Relaxed structures: P4mm BaTiO3(100) on F-43m DyNiSb(100)

5 cells of BaTiO3(100) on 4 of DyNiSb(100), with [012] along [01-1]; the film is strained by +0.1% and −1.4% in the plane and +1.8% along its normal. The learned potential PET-MAD placed the film on the substrate, for up to three pairs of terminations. DFT then relaxed up to 6 Å on each side of the interface, with the rest of the substrate held and the rest of the film rigid, and the same atoms of each slab alone.

The interface (25 Ba, 28 Dy, 28 Ni, 75 O, 28 Sb and 25 Ti atoms), relaxed in r2SCAN+rVV10:
209
Lattice="0 8.9006 0 -8.9006 0 0 0 0 56" pbc="T T F"
Ni -6.674 0.003 7.41
Ni -2.224 4.453 7.41
Dy -4.367 0.003 8.601
Dy -0.086 0.004 8.601
Sb -6.678 2.218 8.558
Sb -2.228 2.236 8.56
Dy -8.818 4.453 8.601
Dy -4.537 4.454 8.601
Sb -6.679 6.686 8.56
Sb -2.227 6.668 8.558
Ni -4.45 2.228 10.175
Ni 0 2.228 10.175
Ni -4.451 6.678 10.175
Ni 0 6.678 10.175
Sb -4.445 0 11.74
Sb -0.01 0.001 11.741
Dy -6.676 2.219 11.739
Dy -2.227 2.232 11.74
Sb -8.895 4.45 11.74
Sb -4.461 4.451 11.741
Dy -6.677 6.683 11.74
Dy -2.225 6.669 11.739
Ni -6.675 0 13.312
Ni -2.225 0 13.312
Ni -6.675 4.45 13.312
Ni -2.225 4.45 13.312
Dy -4.45 0 14.886
Dy 0 0 14.886
Sb -6.675 2.225 14.886
Sb -2.225 2.225 14.886
Dy -4.45 4.45 14.886
Dy 0 4.45 14.886
Sb -6.675 6.675 14.886
Sb -2.225 6.675 14.886
Ni -4.45 2.225 16.459
Ni 0 2.225 16.459
Ni -4.45 6.675 16.459
Ni 0 6.675 16.459
Sb -4.45 0 18.032
Sb 0 0 18.032
Dy -6.675 2.225 18.032
Dy -2.225 2.225 18.032
Sb -4.45 4.45 18.032
Sb 0 4.45 18.032
Dy -6.675 6.675 18.032
Dy -2.225 6.675 18.032
Ni -6.675 0 19.606
Ni -2.225 0 19.606
Ni -6.675 4.45 19.606
Ni -2.225 4.45 19.606
Dy -4.45 0 21.179
Dy 0 0 21.179
Sb -6.675 2.225 21.179
Sb -2.225 2.225 21.179
Dy -4.45 4.45 21.179
Dy 0 4.45 21.179
Sb -6.675 6.675 21.179
Sb -2.225 6.675 21.179
Ni -4.45 2.225 22.753
Ni 0 2.225 22.753
Ni -4.45 6.675 22.753
Ni 0 6.675 22.753
Dy -6.684 2.215 24.283
Dy -2.22 2.22 24.289
Dy -6.672 6.64 24.269
Dy -2.233 6.68 24.266
Sb -4.456 0.008 24.382
Sb -4.447 4.423 24.401
Sb -0.004 4.449 24.411
Sb -8.895 8.88 24.39
Ni -2.231 0.009 25.92
Ni -2.225 4.438 25.917
Ni -6.68 8.873 25.887
Ni -6.685 4.41 25.951
Sb -6.813 2.099 27.334
Sb -2.403 6.614 27.276
Sb -6.538 6.699 27.29
Sb -2.057 2.321 27.363
Dy -4.341 0.182 27.774
Dy -4.568 4.196 27.841
Dy -0.208 8.615 27.78
Dy -8.734 4.702 27.879
Ni -4.48 6.623 28.725
Ni -8.852 2.147 28.776
O -3.789 0.477 29.902
O -5.181 3.845 29.987
O -7.949 4.743 30.012
O -0.768 8.302 29.994
O -1.657 5.515 30.348
Ti -2.45 7.151 30.332
Ti -6.332 5.672 30.413
Ti -4.536 2.069 30.515
O -4.328 6.502 30.52
O -7.072 7.421 30.531
Ti -7.888 0.269 30.646
O -6.284 1.192 30.595
O -0.003 2.034 30.637
O -2.669 2.938 30.624
Ti -1.052 3.667 30.646
O -2.515 7.439 32.197
O -6.25 5.483 32.268
Ba -1.807 1.063 32.449
O -4.463 2.047 32.365
Ba -5.244 8.216 32.413
O -8.083 0.212 32.471
Ba -7.131 2.929 32.495
O -0.824 3.861 32.473
Ba -3.603 4.728 32.462
Ba -8.87 6.447 32.469
O -3.548 0.276 34.426
O -6.205 1.154 34.434
O -2.643 2.93 34.432
O -5.324 3.837 34.445
O -1.787 5.628 34.434
O -4.409 6.511 34.403
O -7.087 7.38 34.424
O -8.899 2.048 34.451
O -7.965 4.733 34.463
O -0.865 8.255 34.47
Ti -8.011 0.16 34.551
Ti -4.468 1.949 34.557
Ti -0.916 3.705 34.55
Ti -6.248 5.515 34.574
Ti -2.653 7.292 34.581
O -7.999 0.241 36.419
O -4.439 2.021 36.419
O -0.878 3.801 36.419
O -6.219 5.581 36.419
O -2.658 7.361 36.419
Ba -1.776 1.089 36.52
Ba -7.116 2.87 36.52
Ba -3.556 4.65 36.52
Ba -8.896 6.43 36.52
Ba -5.336 8.21 36.52
O -3.558 0.286 38.487
O -6.205 1.149 38.487
O -8.898 2.066 38.487
O -2.645 2.929 38.487
O -5.338 3.846 38.487
O -7.985 4.709 38.487
O -1.778 5.626 38.487
O -4.425 6.489 38.487
O -7.118 7.406 38.487
O -0.865 8.269 38.487
Ti -7.997 0.129 38.611
Ti -4.437 1.909 38.611
Ti -0.877 3.689 38.611
Ti -6.217 5.469 38.611
Ti -2.657 7.249 38.611
O -7.999 0.241 40.467
O -4.439 2.021 40.467
O -0.878 3.801 40.467
O -6.219 5.581 40.467
O -2.658 7.361 40.467
Ba -1.776 1.089 40.569
Ba -7.116 2.87 40.569
Ba -3.556 4.65 40.569
Ba -8.896 6.43 40.569
Ba -5.336 8.21 40.569
O -3.558 0.286 42.535
O -6.205 1.149 42.536
O -8.898 2.066 42.535
O -2.645 2.929 42.536
O -5.338 3.846 42.535
O -7.985 4.709 42.536
O -1.778 5.626 42.535
O -4.425 6.489 42.536
O -7.118 7.406 42.535
O -0.865 8.269 42.536
Ti -7.997 0.129 42.659
Ti -4.437 1.909 42.659
Ti -0.877 3.689 42.659
Ti -6.217 5.469 42.659
Ti -2.657 7.249 42.659
O -7.999 0.227 44.552
Ba -1.763 1.08 44.568
O -4.438 2.007 44.552
Ba -7.104 2.86 44.568
O -0.878 3.787 44.552
Ba -3.543 4.64 44.568
O -6.218 5.567 44.552
Ba -8.884 6.42 44.568
O -2.658 7.348 44.552
Ba -5.324 8.201 44.568
O -3.553 0.223 46.62
O -6.213 1.11 46.62
O -8.893 2.003 46.62
O -2.653 2.89 46.62
O -5.333 3.783 46.62
O -7.994 4.67 46.62
O -1.773 5.564 46.62
O -4.433 6.45 46.62
O -7.113 7.344 46.62
O -0.873 8.23 46.62
Ti -8.002 0.182 46.667
Ti -4.442 1.962 46.667
Ti -0.882 3.742 46.667
Ti -6.222 5.522 46.667
Ti -2.662 7.303 46.667
O -8.001 0.22 48.54
Ba -1.765 1.088 48.506
O -4.44 2 48.54
Ba -7.106 2.868 48.506
O -0.88 3.78 48.54
Ba -3.545 4.648 48.506
O -6.22 5.561 48.54
Ba -8.886 6.428 48.506
O -2.66 7.341 48.54
Ba -5.325 8.208 48.506

The strained slab of P4mm BaTiO3(100) alone (25 Ba, 75 O and 25 Ti atoms), relaxed in r2SCAN+rVV10:
125
Lattice="0 8.9006 0 -8.9006 0 0 0 0 32" pbc="T T F"
O -3.548 0.316 6.942
O -6.171 1.191 6.942
O -8.889 2.096 6.942
O -2.611 2.97 6.942
O -5.328 3.876 6.942
O -7.952 4.751 6.942
O -1.767 5.657 6.942
O -4.392 6.531 6.942
O -7.108 7.436 6.942
O -0.831 8.311 6.942
Ti -8.036 0.126 7.085
Ti -4.475 1.906 7.085
Ti -0.915 3.686 7.085
Ti -6.255 5.466 7.085
Ti -2.695 7.246 7.085
O -7.998 0.24 8.932
Ba -1.784 1.08 8.924
O -4.438 2.02 8.932
Ba -7.124 2.86 8.924
O -0.877 3.8 8.932
Ba -3.564 4.64 8.924
O -6.218 5.58 8.932
Ba -0.004 6.42 8.924
O -2.658 7.36 8.932
Ba -5.344 8.2 8.924
Ti -8.039 0.115 11.029
O -3.557 0.263 10.965
O -6.197 1.142 10.964
Ti -4.478 1.895 11.029
O -8.897 2.043 10.964
O -2.637 2.922 10.964
Ti -0.918 3.675 11.029
O -5.337 3.823 10.964
O -7.977 4.702 10.964
Ti -6.258 5.455 11.029
O -1.777 5.603 10.965
O -4.417 6.482 10.964
Ti -2.698 7.236 11.029
O -7.117 7.383 10.965
O -0.857 8.263 10.964
O -8.006 0.223 12.921
O -4.446 2.003 12.921
O -0.886 3.783 12.921
O -6.226 5.564 12.921
O -2.666 7.344 12.921
Ba -1.783 1.072 13.023
Ba -7.124 2.852 13.023
Ba -3.563 4.632 13.023
Ba -0.003 6.412 13.023
Ba -5.344 8.192 13.023
O -3.565 0.268 14.989
O -6.213 1.131 14.99
O -0.005 2.048 14.989
O -2.652 2.911 14.99
O -5.346 3.828 14.989
O -7.993 4.691 14.99
O -1.785 5.608 14.989
O -4.433 6.471 14.99
O -7.126 7.388 14.989
O -0.872 8.252 14.99
Ti -8.005 0.111 15.114
Ti -4.444 1.891 15.114
Ti -0.884 3.671 15.114
Ti -6.225 5.451 15.114
Ti -2.664 7.231 15.114
O -8.006 0.223 16.969
O -4.446 2.003 16.969
O -0.886 3.783 16.969
O -6.226 5.564 16.969
O -2.666 7.344 16.969
Ba -1.783 1.072 17.071
Ba -7.124 2.852 17.071
Ba -3.563 4.632 17.071
Ba -0.003 6.412 17.071
Ba -5.344 8.192 17.071
O -3.565 0.268 19.037
O -6.213 1.131 19.038
O -0.005 2.048 19.037
O -2.652 2.911 19.038
O -5.346 3.828 19.037
O -7.993 4.691 19.038
O -1.785 5.608 19.037
O -4.433 6.471 19.038
O -7.126 7.388 19.037
O -0.872 8.252 19.038
Ti -8.005 0.111 19.162
Ti -4.444 1.891 19.162
Ti -0.884 3.671 19.162
Ti -6.225 5.451 19.162
Ti -2.664 7.231 19.162
O -8.006 0.209 21.055
Ba -1.771 1.062 21.07
O -4.446 1.989 21.055
Ba -7.111 2.842 21.07
O -0.886 3.769 21.055
Ba -3.551 4.622 21.07
O -6.226 5.55 21.055
Ba -8.891 6.403 21.07
O -2.666 7.33 21.055
Ba -5.331 8.183 21.07
O -3.56 0.205 23.122
O -6.221 1.092 23.123
O 0 1.986 23.122
O -2.661 2.872 23.123
O -5.34 3.766 23.122
O -8.001 4.652 23.123
O -1.78 5.546 23.122
O -4.441 6.432 23.123
O -7.12 7.326 23.122
O -0.881 8.212 23.123
Ti -8.01 0.164 23.17
Ti -4.449 1.944 23.17
Ti -0.889 3.725 23.17
Ti -6.23 5.505 23.17
Ti -2.669 7.285 23.17
O -8.008 0.202 25.043
Ba -1.772 1.07 25.008
O -4.448 1.983 25.043
Ba -7.113 2.85 25.008
O -0.887 3.763 25.043
Ba -3.553 4.63 25.008
O -6.228 5.543 25.043
Ba -8.893 6.41 25.008
O -2.667 7.323 25.043
Ba -5.333 8.191 25.008

The interface (25 Ba, 28 Dy, 28 Ni, 75 O, 28 Sb and 25 Ti atoms), relaxed in r2SCAN+rVV10:
209
Lattice="0 8.9006 0 -8.9006 0 0 0 0 56" pbc="T T F"
Ni -6.674 0.003 7.125
Ni -2.224 4.453 7.125
Dy -4.367 0.003 8.315
Dy -0.086 0.004 8.315
Sb -6.678 2.218 8.273
Sb -2.228 2.236 8.275
Dy -8.818 4.453 8.315
Dy -4.537 4.454 8.315
Sb -6.679 6.686 8.275
Sb -2.227 6.668 8.273
Ni -4.45 2.228 9.89
Ni 0 2.228 9.89
Ni -4.451 6.678 9.89
Ni 0 6.678 9.89
Sb -4.445 0 11.455
Sb -0.01 0.001 11.455
Dy -6.676 2.219 11.454
Dy -2.227 2.232 11.454
Sb -8.895 4.45 11.455
Sb -4.461 4.451 11.455
Dy -6.677 6.683 11.454
Dy -2.225 6.669 11.454
Ni -6.675 0 13.027
Ni -2.225 0 13.027
Ni -6.675 4.45 13.027
Ni -2.225 4.45 13.027
Dy -4.45 0 14.6
Dy 0 0 14.6
Sb -6.675 2.225 14.6
Sb -2.225 2.225 14.6
Dy -4.45 4.45 14.6
Dy 0 4.45 14.6
Sb -6.675 6.675 14.6
Sb -2.225 6.675 14.6
Ni -4.45 2.225 16.174
Ni 0 2.225 16.174
Ni -4.45 6.675 16.174
Ni 0 6.675 16.174
Sb -4.45 0 17.747
Sb 0 0 17.747
Dy -6.675 2.225 17.747
Dy -2.225 2.225 17.747
Sb -4.45 4.45 17.747
Sb 0 4.45 17.747
Dy -6.675 6.675 17.747
Dy -2.225 6.675 17.747
Ni -6.675 0 19.321
Ni -2.225 0 19.321
Ni -6.675 4.45 19.321
Ni -2.225 4.45 19.321
Dy -4.45 0 20.894
Dy 0 0 20.894
Sb -6.675 2.225 20.894
Sb -2.225 2.225 20.894
Dy -4.45 4.45 20.894
Dy 0 4.45 20.894
Sb -6.675 6.675 20.894
Sb -2.225 6.675 20.894
Ni -4.45 2.225 22.467
Ni 0 2.225 22.467
Ni -4.45 6.675 22.467
Ni 0 6.675 22.467
Sb -4.467 0.007 24.043
Dy -2.227 2.23 24.009
Sb -8.897 4.447 24.041
Dy -2.236 6.661 23.967
Sb -8.899 8.893 24.031
Dy -6.678 2.228 24.061
Sb -4.454 4.432 24.112
Dy -6.666 6.659 24.068
Ni -2.259 0.017 25.517
Ni -6.674 0.004 25.622
Ni -2.2 4.401 25.594
Ni -6.694 4.419 25.65
Sb -2.33 6.619 26.963
Sb -2.197 2.208 27.127
Sb -6.767 2.182 27.233
Dy -8.868 4.492 27.168
Sb -6.656 6.695 27.234
Dy -0.112 8.799 27.186
Dy -4.427 8.89 27.227
Dy -4.415 4.362 27.674
Ni -0.143 2.31 28.73
Ni -2.058 7.741 29.043
O -4.185 4.343 29.708
O -0.278 2.483 30.555
Ba -2.965 1.641 30.757
Ba -6.523 3.324 30.792
Ba -1.182 5.132 30.837
Ba -4.803 6.855 30.783
O -2.081 7.919 30.808
O -5.611 0.645 30.867
O -7.466 5.989 30.913
Ba -8.209 8.659 30.857
O -2.146 3.39 32.623
O -3.013 5.977 32.638
Ti -5.56 0.649 32.742
O -1.202 0.704 32.73
O -7.477 1.589 32.73
O -4.727 2.523 32.694
O -5.603 5.101 32.72
O -8.352 4.212 32.755
Ti -7.397 6.006 32.762
O -0.333 6.922 32.762
O -6.526 7.792 32.784
Ti -2.038 7.84 32.81
O -3.863 8.702 32.782
Ti -0.25 2.452 32.851
Ti -3.849 4.249 32.992
O -0.339 2.471 34.707
O -2.097 7.796 34.717
O -5.645 0.714 34.761
Ba -2.958 1.535 34.818
Ba -6.53 3.334 34.816
O -3.846 4.248 34.776
Ba -1.124 5.165 34.816
O -7.429 6 34.777
Ba -4.762 6.955 34.817
Ba -8.252 8.674 34.81
O -1.214 0.672 36.774
O -7.471 1.585 36.773
O -4.774 2.452 36.774
O -2.131 3.365 36.773
O -8.334 4.232 36.774
O -5.691 5.145 36.773
O -2.994 6.012 36.774
O -0.351 6.925 36.773
O -6.554 7.792 36.774
O -3.911 8.705 36.773
Ti -5.534 0.684 36.898
Ti -0.194 2.464 36.898
Ti -3.754 4.244 36.898
Ti -7.314 6.024 36.898
Ti -1.974 7.804 36.898
O -5.646 0.685 38.754
O -0.306 2.465 38.754
O -3.866 4.245 38.754
O -7.426 6.025 38.754
O -2.086 7.806 38.754
Ba -2.934 1.583 38.855
Ba -6.495 3.363 38.855
Ba -1.154 5.143 38.855
Ba -4.715 6.923 38.855
Ba -8.275 8.703 38.855
O -1.214 0.672 40.822
O -7.471 1.585 40.822
O -4.774 2.452 40.822
O -2.131 3.365 40.822
O -8.334 4.232 40.822
O -5.691 5.145 40.822
O -2.994 6.012 40.822
O -0.351 6.925 40.822
O -6.554 7.792 40.822
O -3.911 8.705 40.822
Ti -5.534 0.684 40.946
Ti -0.194 2.464 40.946
Ti -3.754 4.244 40.946
Ti -7.314 6.024 40.946
Ti -1.974 7.804 40.946
O -5.646 0.685 42.802
O -0.306 2.465 42.802
O -3.866 4.245 42.802
O -7.426 6.025 42.802
O -2.086 7.806 42.802
Ba -2.934 1.583 42.904
Ba -6.495 3.363 42.904
Ba -1.154 5.143 42.904
Ba -4.715 6.923 42.904
Ba -8.275 8.703 42.904
O -7.461 1.585 44.848
O -2.121 3.365 44.848
O -5.681 5.145 44.848
O -0.341 6.925 44.848
O -3.901 8.705 44.848
Ti -5.547 0.711 44.889
O -1.215 0.658 44.85
O -4.776 2.438 44.85
Ti -0.207 2.491 44.889
O -8.336 4.218 44.85
Ti -3.767 4.272 44.889
O -2.996 5.999 44.85
Ti -7.327 6.052 44.889
O -6.556 7.779 44.85
Ti -1.987 7.832 44.889
O -5.65 0.682 46.843
O -0.31 2.462 46.843
O -3.87 4.242 46.843
O -7.43 6.022 46.843
O -2.09 7.802 46.843
Ba -2.929 1.587 46.93
Ba -6.489 3.367 46.93
Ba -1.149 5.147 46.93
Ba -4.709 6.927 46.93
Ba -8.269 8.707 46.93
Ti -5.509 0.729 48.756
Ti -0.169 2.509 48.756
Ti -3.729 4.289 48.756
Ti -7.289 6.069 48.756
Ti -1.949 7.849 48.756
O -1.265 0.621 48.864
O -7.514 1.575 48.861
O -4.825 2.401 48.864
O -2.174 3.355 48.861
O -8.386 4.181 48.864
O -5.734 5.135 48.861
O -3.045 5.961 48.864
O -0.393 6.916 48.861
O -6.606 7.741 48.864
O -3.954 8.696 48.861

The strained slab of P4mm BaTiO3(100) alone (25 Ba, 75 O and 25 Ti atoms), relaxed in r2SCAN+rVV10:
125
Lattice="0 8.9006 0 -8.9006 0 0 0 0 32" pbc="T T F"
O -5.665 0.676 7.01
Ba -2.957 1.574 7.043
O -0.324 2.455 7.011
Ba -6.516 3.352 7.043
O -3.884 4.235 7.01
Ba -1.177 5.134 7.043
O -7.444 6.016 7.011
Ba -4.737 6.912 7.043
O -2.104 7.795 7.01
Ba -8.296 8.694 7.043
Ti -5.605 0.685 8.931
O -1.21 0.668 8.928
O -7.447 1.571 8.929
O -4.77 2.449 8.929
Ti -0.265 2.467 8.932
O -2.107 3.351 8.929
O -8.331 4.229 8.928
Ti -3.825 4.246 8.932
O -5.668 5.131 8.929
Ti -7.386 6.026 8.931
O -2.991 6.008 8.928
O -0.327 6.911 8.929
O -6.55 7.79 8.929
Ti -2.045 7.808 8.93
O -3.887 8.691 8.928
O -5.664 0.678 10.943
O -0.324 2.458 10.943
O -3.884 4.238 10.943
O -7.444 6.019 10.943
O -2.104 7.798 10.944
Ba -2.953 1.569 10.959
Ba -6.512 3.35 10.959
Ba -1.173 5.131 10.959
Ba -4.732 6.909 10.959
Ba -8.293 8.69 10.959
O -1.224 0.666 12.906
O -7.482 1.579 12.906
O -4.785 2.447 12.906
O -2.141 3.36 12.906
O -8.345 4.227 12.906
O -5.701 5.14 12.906
O -3.005 6.007 12.906
O -0.361 6.92 12.906
O -6.565 7.787 12.906
O -3.921 8.7 12.906
Ti -5.545 0.678 13.03
Ti -0.204 2.459 13.03
Ti -3.764 4.239 13.03
Ti -7.325 6.019 13.03
Ti -1.984 7.799 13.03
O -5.657 0.68 14.886
O -0.317 2.46 14.886
O -3.877 4.24 14.886
O -7.437 6.02 14.886
O -2.097 7.8 14.886
Ba -2.945 1.577 14.988
Ba -6.505 3.358 14.988
Ba -1.165 5.138 14.988
Ba -4.725 6.918 14.988
Ba -8.285 8.698 14.988
O -1.224 0.666 16.955
O -7.482 1.579 16.954
O -4.785 2.447 16.955
O -2.141 3.36 16.954
O -8.345 4.227 16.955
O -5.701 5.14 16.954
O -3.005 6.007 16.955
O -0.361 6.92 16.954
O -6.565 7.787 16.955
O -3.921 8.7 16.954
Ti -5.545 0.678 17.079
Ti -0.204 2.459 17.079
Ti -3.764 4.239 17.079
Ti -7.325 6.019 17.079
Ti -1.984 7.799 17.079
O -5.657 0.68 18.934
O -0.317 2.46 18.934
O -3.877 4.24 18.934
O -7.437 6.02 18.934
O -2.097 7.8 18.934
Ba -2.945 1.577 19.036
Ba -6.505 3.358 19.036
Ba -1.165 5.138 19.036
Ba -4.725 6.918 19.036
Ba -8.285 8.698 19.036
Ti -5.558 0.706 21.022
O -1.226 0.653 20.983
O -7.471 1.58 20.981
O -4.786 2.433 20.983
Ti -0.217 2.486 21.022
O -2.131 3.36 20.981
O -8.347 4.213 20.983
Ti -3.778 4.266 21.022
O -5.691 5.14 20.981
Ti -7.338 6.046 21.022
O -3.006 5.993 20.983
O -0.351 6.92 20.981
O -6.566 7.773 20.983
Ti -1.997 7.827 21.022
O -3.911 8.7 20.981
O -5.661 0.677 22.975
O -0.32 2.457 22.975
O -3.881 4.237 22.975
O -7.441 6.017 22.975
O -2.1 7.797 22.975
Ba -2.939 1.581 23.063
Ba -6.5 3.361 23.063
Ba -1.159 5.142 23.063
Ba -4.719 6.922 23.063
Ba -8.28 8.702 23.063
Ti -5.52 0.723 24.889
Ti -0.179 2.503 24.889
Ti -3.739 4.284 24.889
Ti -7.3 6.064 24.889
Ti -1.959 7.844 24.889
O -1.276 0.616 24.997
O -7.524 1.57 24.994
O -4.836 2.396 24.997
O -2.184 3.35 24.994
O -8.396 4.176 24.997
O -5.744 5.13 24.994
O -3.056 5.956 24.997
O -0.404 6.91 24.994
O -6.616 7.736 24.997
O -3.964 8.69 24.994
